Relaxed structures: amorphous Zn55Ge28W17 oxide

A learned potential made each cell by melting and quenching, and DFT then relaxed it at 0 K.

A cell of the glass, with its volume free (Ge11O61W6Zn21), relaxed in r2SCAN+rVV10:
99
Lattice="10.906 0 0 0 10.906 0 0 0 10.906" pbc="T T T"
Zn 0.141 5.718 0.025
O 10.767 7.65 0.036
W 1.628 1.061 0.105
O 8.213 1.549 0.139
O 7.634 7.231 0.103
O 0.19 2.073 0.166
O 4.068 10.657 0.157
O 4.776 5.888 0.272
Zn 9.326 3.069 0.355
W 4.319 4.205 0.621
O 2.561 3.962 0.729
O 5.427 8.677 1.209
Zn 8.301 10.8 1.342
Ge 7.02 7.907 1.56
O 6.181 0.544 1.678
O 2.384 1.382 1.711
Ge 4.849 10.279 1.71
O 0.524 5.141 1.855
O 10.443 10.637 2.009
O 8.945 3.949 2.067
Zn 1.534 3.267 2.291
O 4.828 3.863 2.274
O 8.071 9.082 2.317
O 6.678 6.583 2.634
O 10.769 2.408 3.011
O 8.556 1.309 3.175
O 3.965 10.428 3.184
W 0.872 6.096 3.361
O 2.565 6.429 3.35
W 10.3 0.606 3.495
Zn 6.452 1.325 3.505
O 10.763 7.563 3.455
W 8.915 3.378 3.747
Zn 3.183 1.241 3.785
Zn 9.088 8.418 3.902
O 2.503 3.076 4.026
O 7.175 3.107 4.011
O 1.148 0.324 4.217
Zn 4.323 4 4.18
Ge 6.027 6.97 4.214
O 4.714 8.116 4.175
O 6.297 10.527 4.498
O 4.914 2.096 4.727
O 0.53 4.915 4.698
O 8.763 4.95 4.725
O 9.512 10.284 4.683
O 5.465 5.438 4.825
Ge 4.785 9.721 4.934
O 7.506 7.745 4.965
O 9.941 2.494 5.272
Zn 1.06 2.922 5.42
O 3.419 10.781 5.525
Zn 7.821 10.469 5.725
Ge 1.696 10.618 5.81
Zn 7.081 4.878 5.888
O 1.304 8.93 5.973
O 9.726 7.539 6.101
Zn 10.167 5.364 6.165
Ge 5.687 2.008 6.335
O 7.312 1.318 6.378
O 5.147 9.185 6.606
O 1.303 1.107 6.759
Ge 8.048 7.638 6.842
O 6.055 3.641 6.863
Zn 8.946 2.319 6.969
Ge 0.326 7.912 7.025
O 1.963 3.713 7.085
O 0.8 6.238 7.099
O 6.727 6.488 7.052
O 3.365 6.434 7.244
Zn 4.953 7.396 7.302
O 7.937 9.316 7.317
O 8.974 4.336 7.351
O 4.635 1.628 7.686
Zn 2.766 1.894 7.733
W 2.42 5.179 8.109
Zn 6.15 9.809 8.134
O 9.481 1.27 8.428
O 8.855 6.893 8.493
O 0.142 8.841 8.492
Zn 5.539 3.586 8.693
Ge 8.572 5.151 8.877
O 3.794 4.453 9.042
O 5.514 8.147 9.081
O 6.672 0.39 9.175
O 6.934 4.834 9.382
O 1.382 5.456 9.509
Ge 8.42 0.559 9.556
O 2.553 1.686 9.652
O 2.595 7.981 9.843
Zn 6.159 6.533 9.908
Zn 9.048 8.164 10.025
Ge 1.024 8.587 10.038
O 9.614 4.649 10.185
Zn 4.203 8.801 10.293
O 8.812 9.991 10.428
Zn 5.666 1.072 10.647
O 5.224 2.913 10.572
O 1.113 10.251 10.678

A cell of the glass, with its volume free (Ge10O62W7Zn21), relaxed in r2SCAN+rVV10:
100
Lattice="10.9624 0 0 0 10.9624 0 0 0 10.9624" pbc="T T T"
O 2.222 4.028 0.403
O 5.155 3.405 0.514
O 5.927 7.034 0.486
O 8.512 6.428 0.601
Ge 6.231 10.304 0.68
O 2.934 1.538 0.778
O 8.47 2.934 0.825
Zn 5.37 5.268 0.823
Ge 2.094 5.718 0.787
O 7.572 9.045 1.263
Zn 10.477 10.411 1.271
O 10.641 8.432 1.441
O 3.637 6.131 1.522
O 4.795 9.685 1.538
Zn 6.684 2.644 1.606
O 6.728 0.649 1.755
Zn 4.67 7.827 1.78
Zn 3.755 0.255 1.895
O 10.482 1.402 1.851
Zn 1.355 1.765 1.917
Ge 8.254 5.608 2.116
O 6.722 4.733 2.192
O 1.041 5.995 2.205
O 9.604 4.689 2.62
Ge 0.612 7.703 2.716
O 1.99 10.822 2.821
Zn 9.492 2.711 2.895
Ge 8.04 8.676 2.891
O 2.215 8.264 3.224
O 7.941 6.989 3.251
O 4.608 1.327 3.432
O 2.259 2.709 3.436
O 9.409 9.757 3.41
O 7.606 2.321 3.585
O 4.908 7.133 3.625
Zn 6.454 0.569 3.744
Zn 3.124 6.362 3.707
O 4.317 4.294 3.875
Zn 5.954 5.597 3.918
Zn 0.035 5.19 3.952
O 10.63 7.216 4.119
O 7.027 9.475 4.125
W 3.746 2.681 4.412
W 2.478 10.057 4.424
O 10.596 3.335 4.561
O 4.183 9.641 4.615
O 7.28 4.908 5.007
O 1.812 5.844 5.022
Zn 5.595 8.397 4.96
Ge 7.112 3.214 5.052
W 9.012 10.284 5.202
O 2.559 0.729 5.288
O 5.577 2.498 5.504
O 10.406 0.334 5.552
O 7.644 0.403 5.625
O 1.362 9.245 5.557
Zn 0.629 7.433 5.791
O 3.176 3.084 6.183
Ge 10.024 3.435 6.198
O 8.354 2.836 6.323
O 5.814 7.103 6.336
O 9.094 8.912 6.313
Zn 1.103 1.146 6.443
Zn 2.194 4.695 6.422
O 10.088 5.145 6.627
O 0.103 2.543 7.261
Zn 7.776 1.435 7.512
Zn 4.62 2.805 7.594
O 5.665 4.498 7.626
O 0.547 7.222 7.698
O 4.977 9.522 7.757
O 5.772 1.284 7.912
W 5.61 6.248 7.882
O 1.523 4.781 8.18
Ge 10.887 5.61 8.158
O 7.709 10.458 8.184
O 1.947 0.92 8.303
Zn 9.125 9.105 8.311
O 10.788 10.064 8.397
O 3.988 6.559 8.521
W 5.955 10.592 8.697
Zn 2.204 7.214 8.834
Zn 1.408 2.923 8.882
O 6.905 6.722 9.034
O 2.5 9.114 8.951
O 8.552 2.163 9.105
O 3.434 2.952 9.169
W 1.349 10.428 9.21
O 10.065 5.401 9.614
O 8.967 8.185 9.902
O 6.468 9.234 10.139
O 0.158 2.335 10.253
O 5.389 0.387 10.357
W 9.417 1.902 10.632
O 1.425 6.814 10.582
Ge 7.413 7.646 10.632
Zn 10.31 7.005 10.751
O 9.159 0.149 10.879
Ge 3.579 2.917 10.894
O 1.079 10.573 10.956

A cell of the glass, with its volume free (Ge11O61W6Zn21), relaxed in r2SCAN+rVV10:
99
Lattice="10.872 0 0 0 10.872 0 0 0 10.872" pbc="T T T"
Zn 10.314 9.696 0.018
Ge 6.761 3.312 0.281
O 10.221 3.574 0.276
O 7.122 9.672 0.529
Ge 2.335 10.854 0.525
Zn 3.927 2.302 0.589
Zn 1.072 3.04 0.634
Ge 1.991 6.104 0.666
O 7.041 1.656 1.008
O 9.14 6.533 1.326
O 1.898 1.47 1.407
O 6.783 4.467 1.541
O 5.182 7.883 1.511
O 1.876 4.602 1.568
O 10.806 8.904 1.8
O 2.37 7.246 1.924
Ge 6.404 9.034 1.98
O 2.584 9.917 2.003
O 4.801 2.728 2.24
Zn 7.676 6.011 2.464
O 9.116 0.518 2.614
Ge 1.507 8.637 2.605
O 4.013 5.198 2.839
Zn 7.181 1.113 2.945
O 7.484 8.1 2.927
Zn 9.418 8.066 2.909
O 5.758 10.444 2.904
Zn 2.327 1.094 3.291
Zn 4.844 6.927 3.265
W 5.601 3.828 3.487
W 2.392 4.754 3.604
O 0.76 5.615 3.599
O 9.8 3.604 3.746
O 2.206 3.033 3.754
O 6.271 5.567 3.793
O 7.112 2.832 3.906
O 0.66 0.445 3.996
O 9.134 6.337 3.978
W 9.795 0.194 4.237
O 1.577 8.453 4.278
O 4.439 8.345 4.388
Ge 4.794 9.998 4.398
O 3.644 0.442 4.516
O 9.764 9.288 4.571
O 7.718 0.178 4.668
W 10.137 5.024 4.683
O 4.699 3.521 4.927
O 2.757 5.505 5.247
O 9.672 1.459 5.646
Zn 8.163 2.867 5.582
Zn 0.436 8.366 5.737
O 0.803 4.012 5.836
O 9.009 4.525 6.143
O 0.133 6.406 6.146
O 5.513 10.274 6.052
Ge 7.087 0.139 6.281
Zn 3.378 0.641 6.407
Zn 0.216 2.347 6.645
O 7.148 1.822 6.897
W 1.78 5.262 7.004
O 5.055 7.255 7.018
O 2.861 9.626 6.984
O 1.606 1.198 7.311
O 8.014 7.064 7.401
O 10.837 9.15 7.383
Zn 9.67 5.833 7.484
O 8.129 10.256 7.456
O 6.274 4.596 7.577
O 2.421 6.932 7.621
Ge 3.624 8.22 7.613
O 3.13 4.258 7.713
W 6.406 6.33 7.839
O 4.301 1.41 7.942
Zn 9.122 8.709 8.022
Zn 1.245 10.289 8.115
Zn 8.768 1.02 8.324
Zn 5.917 2.521 8.288
O 9.916 2.577 8.274
O 0.61 4.866 8.29
Zn 2.625 2.269 8.514
Zn 4.732 10.753 9.126
O 4.258 8.819 9.162
O 6.522 0.665 9.322
O 9.164 5.458 9.373
Ge 9.535 3.667 9.602
Zn 3.782 4.495 9.626
O 6.132 6.563 9.557
O 7.819 3.169 9.747
O 9.428 8.224 9.896
O 9.166 0.306 10.206
O 2.563 3.067 10.204
O 5.276 3.286 10.165
O 1.222 10.292 10.165
O 3.4 6.128 10.48
O 0.654 6.556 10.535
Ge 9.77 6.661 10.618
Zn 4.691 7.584 10.597
Ge 7.497 0.358 10.722
O 3.927 0.407 10.823

A cell of the glass, with its volume free (Ge11O64W7Zn21), relaxed in r2SCAN+rVV10:
103
Lattice="10.9926 0 0 0 10.9926 0 0 0 10.9926" pbc="T T T"
Zn 9.683 3.824 0.019
O 8.292 5.379 0.028
Ge 8.855 9.594 0.049
O 3.92 8.77 0.092
O 0.386 2.704 0.289
O 5.549 1.098 0.362
W 2.618 9.939 0.391
Ge 4.278 5.468 0.494
O 7.414 10.539 0.576
O 5.022 3.916 0.85
Zn 10.357 1.173 0.917
O 5.625 6.556 0.901
O 8.749 2.359 1.109
O 10.861 5.311 1.106
O 1.161 9.178 1.145
O 2.712 5.768 1.179
W 7.303 5.946 1.392
O 3.143 0.075 1.607
O 9.557 9.437 1.685
Zn 1.186 3.691 1.815
W 6.422 0.344 2.064
O 2.828 2.868 2.14
O 8.054 7.338 2.179
O 0.37 0.384 2.395
O 7.213 4.579 2.476
O 5.298 10.096 2.547
Ge 10.715 6.024 2.734
Zn 2.108 1.282 2.816
O 5.992 1.911 2.796
Zn 4.532 3.164 2.922
Zn 8.808 3.343 2.909
O 3.584 7.783 2.852
W 0.095 9.591 2.91
O 10.951 7.721 3.009
O 4.459 5.131 3.178
O 7.794 10.963 3.185
O 10.881 3.174 3.297
Zn 8.228 8.989 3.27
O 1.307 5.522 3.367
W 3.068 6.193 3.456
O 9.409 5.386 3.64
Zn 5.011 8.698 3.821
O 1.604 9.621 3.992
O 9.885 9.901 4.239
O 2.952 1.054 4.532
O 8.331 2.439 4.539
O 6.817 8.417 4.464
Zn 8.971 0.623 4.894
O 4.981 2.963 4.979
Ge 0.397 3.394 4.956
O 2.152 3.774 5.036
Ge 2.739 10.444 5.1
O 3.195 6.475 5.18
Ge 6.818 2.781 5.437
O 4.059 9.375 5.356
O 7.071 4.567 5.523
Zn 8.818 5.469 5.512
O 0.248 1.697 5.559
O 6.51 0.934 5.664
Ge 3.529 3.175 5.957
O 10.486 4.396 6.113
Ge 6.923 8.047 6.178
Zn 3.571 7.806 6.531
O 8.359 7.131 6.584
O 5.48 7.181 6.606
O 1.953 10.611 6.72
O 8.819 0.302 6.773
Zn 5.795 5.325 6.763
Ge 1.258 1.242 6.922
O 1.392 7.39 6.869
O 4.126 4.414 7.073
O 2.753 2.156 7.19
O 6.856 9.485 7.203
O 7.065 2.594 7.296
W 6.916 0.337 7.387
O 5.234 0.48 8.082
Zn 10.735 4.378 8.055
O 3.47 8.742 8.153
W 0.473 7.699 8.316
O 10.708 9.287 8.25
Zn 3.573 10.6 8.302
O 0.398 1.471 8.406
O 7.071 5.366 8.355
Zn 9.854 0.15 8.459
O 10.216 6.373 8.453
Ge 7.539 3.714 8.606
Zn 3.146 4.368 8.685
Zn 8.294 6.888 8.719
O 7.794 0.628 8.987
O 9.227 3.55 9.065
O 1.295 4.428 9.225
Zn 3.745 7.594 9.531
Zn 1.566 2.257 9.843
O 3.519 2.713 9.786
O 4.101 5.751 9.762
O 1.517 7.451 9.805
O 6.573 3.01 9.915
O 2.356 10.954 9.894
O 8.439 8.215 10.125
O 9.904 10.892 10.461
Zn 7.697 1.455 10.693
Ge 4.991 2.584 10.666
Zn 1.273 5.718 10.74

A cell of the glass, with its volume free (Ge11O61W6Zn21), relaxed in r2SCAN+rVV10:
99
Lattice="10.8456 0 0 0 10.8456 0 0 0 10.8456" pbc="T T T"
Zn 1.472 9.507 0.16
Ge 8.449 7.038 0.447
O 5.488 9.773 0.362
Zn 7.477 9.824 0.426
O 10.76 3.516 0.513
W 5.399 6.37 0.498
Zn 0.672 5.324 0.577
O 2.372 2.886 0.869
Zn 8.956 3.962 0.863
O 9.627 5.831 0.922
O 5.155 4.696 1.046
O 8.844 8.65 1.071
W 4.876 0.293 1.342
O 4.313 7.367 1.478
O 7.004 0.516 1.558
O 3.183 10.699 1.562
O 7.152 6.456 1.743
O 7.728 3.155 2.018
O 1.048 9.03 2.039
O 1.552 5.891 2.217
Zn 5.861 3.532 2.319
Zn 2.524 7.593 2.29
Ge 7.96 1.513 2.619
O 4.773 1.926 2.573
O 9.69 1.304 2.735
Zn 2.943 2.799 2.732
Zn 10.009 8.744 2.691
Zn 1.639 10.656 2.943
O 5.16 10.177 3.178
O 1.393 1.692 3.308
O 10.542 4.047 3.303
Zn 8.104 6.184 3.309
O 9.908 6.881 3.39
Ge 0.34 5.682 3.482
Ge 10.687 2.348 3.777
O 6.119 4.388 4.036
O 3.305 7.683 4.11
O 8.896 9.469 4.051
O 7.205 1.458 4.182
Zn 5.358 1.057 4.336
Ge 4.068 9.26 4.253
O 3.25 3.726 4.438
O 2.741 10.378 4.504
O 8.357 5.415 5.046
O 0.816 6.019 5.128
O 10.071 2.156 5.393
W 6.644 4.842 5.654
O 6.055 6.662 5.689
O 5.06 9.32 5.705
Zn 8.256 1.567 5.781
O 4.394 1.668 5.826
Zn 2.457 6.677 5.803
Ge 9.146 9.395 5.753
Zn 9.855 6.311 5.978
O 0.051 9.674 6.013
Zn 2.816 0.482 6.175
W 3.426 3.332 6.197
O 1.873 2.244 6.352
O 7.387 3.248 6.392
O 5.022 4.34 6.453
O 8.104 10.637 6.533
Ge 5.227 7.859 6.673
O 8.884 7.881 6.666
O 2.492 4.805 6.881
Zn 0.129 2.081 7.144
O 3.638 7.33 7.162
O 2.344 10.242 7.649
O 7.379 5.351 7.651
O 10.343 5.47 7.723
O 0.943 7.814 7.71
Ge 0.698 9.647 7.689
O 10.544 0.404 7.987
O 6.202 8.405 8
Zn 6.88 10.263 7.977
O 9.374 2.871 8.123
O 3.802 2.779 8.219
Zn 1.17 4.553 8.188
Zn 7.702 7.219 8.279
O 5.104 0.141 8.417
W 7.842 3.694 8.408
O 6.61 2.39 8.807
Ge 10.742 6.855 8.759
Ge 4.94 1.794 9.006
O 1.177 2.846 8.991
Zn 2.96 7.065 9.023
Zn 3.709 9.877 9.05
O 9.237 7.261 9.527
O 0.046 9.388 9.507
O 8.119 10.434 9.527
Ge 9.812 10.843 9.552
O 1.232 6.048 9.696
O 4.52 6.208 9.81
O 7.992 4.355 10.041
O 2.879 8.62 10.101
O 6.911 7.138 10.322
O 1.736 0.533 10.442
W 1.075 2.196 10.661
O 10.149 1.211 10.755
O 4.757 1.528 10.764

A cell of the glass, with its volume free (Ge10O62W7Zn21), relaxed in r2SCAN+rVV10:
100
Lattice="10.9013 0 0 0 10.9013 0 0 0 10.9013" pbc="T T T"
O 7.672 9.331 0.147
Zn 9.372 2.911 0.156
O 0.443 1.898 0.321
O 0.934 6.304 0.256
Ge 0.309 8.221 0.257
O 10.823 10.07 0.291
Ge 9.013 10.543 0.308
O 9.62 7.416 0.488
Ge 1.51 0.48 0.649
O 8.351 1.304 0.693
O 3.068 1.551 1.141
W 5.843 9.343 1.139
O 9.426 4.57 1.184
O 5.716 7.567 1.175
O 1.944 4.154 1.409
Zn 4.834 5.773 1.537
O 1.126 8.243 1.841
Ge 1.62 5.922 1.861
O 4.169 9.715 1.933
O 9.263 10.548 2.178
O 3.193 6.529 2.292
O 1.43 0.085 2.397
Zn 3.335 3.129 2.39
Ge 8.595 1.361 2.524
O 7.502 2.924 2.482
O 5.004 4.133 2.621
Zn 2.921 8.424 2.615
O 6.712 9.842 2.569
Zn 3.604 0.485 2.807
O 10.06 2.305 2.878
Zn 0.147 9.73 3.014
O 5.3 1.609 3.056
Zn 9.937 4.276 3.051
O 0.484 5.709 3.156
Zn 0.876 1.761 3.689
W 6.153 3.036 3.716
O 2.767 2.003 3.889
Zn 8.261 9.652 3.863
O 7.954 0.815 4.098
O 8.797 5.744 4.104
O 9.925 8.806 4.148
Zn 10.389 7.061 4.2
O 2.52 9.094 4.407
O 0.167 3.634 4.844
O 6.022 4.777 4.831
O 7.917 3.32 4.876
O 2.833 4.945 5.022
O 10.883 0.757 5.12
O 4.67 7.527 5.117
O 4.676 10.616 5.197
Zn 9.262 1.88 5.269
Zn 3.782 1.603 5.493
O 5.699 2.228 5.46
W 7.873 5.101 5.511
W 3.859 9.038 5.625
O 7.391 9.478 5.579
W 1.167 4.899 5.689
Zn 4.513 5.664 5.737
Zn 6.67 0.398 5.77
O 0.486 6.538 5.792
O 7.162 6.671 6.241
Ge 0.743 0.531 6.68
O 9.207 4.814 6.663
O 2.369 1.173 6.772
O 8.342 1.211 6.862
Ge 7.157 8.332 6.852
O 4.052 3.16 7.194
O 3.018 9.055 7.162
O 6.805 3.986 7.444
O 1.339 4.375 7.362
O 5.551 8.786 7.416
O 0.598 9.876 7.372
O 5.77 0.774 7.631
O 4.218 5.951 7.664
W 5.635 2.628 7.788
O 10.895 1.69 7.852
Zn 2.175 2.753 7.919
O 8.36 8.396 8.119
Zn 10.074 9.123 8.298
Ge 9.216 1.356 8.353
Zn 8.537 4.417 8.431
Zn 5.533 10.072 8.779
Zn 2.101 9.314 8.863
O 8.62 2.704 9.275
W 4.585 6.638 9.272
O 6.31 7.016 9.403
O 0.563 8.229 9.424
O 9.157 10.796 9.358
O 5.376 2.547 9.537
O 8.908 5.849 9.561
O 2.671 2.875 9.732
O 3.634 8.099 9.663
O 0.052 4.195 10.016
Zn 8.079 7.615 9.954
O 2.41 10.799 10.145
Zn 4.031 1.316 10.386
O 4.288 5.441 10.581
O 5.359 10.532 10.591
Ge 1.395 3.361 10.768
Ge 10.088 5.643 10.842
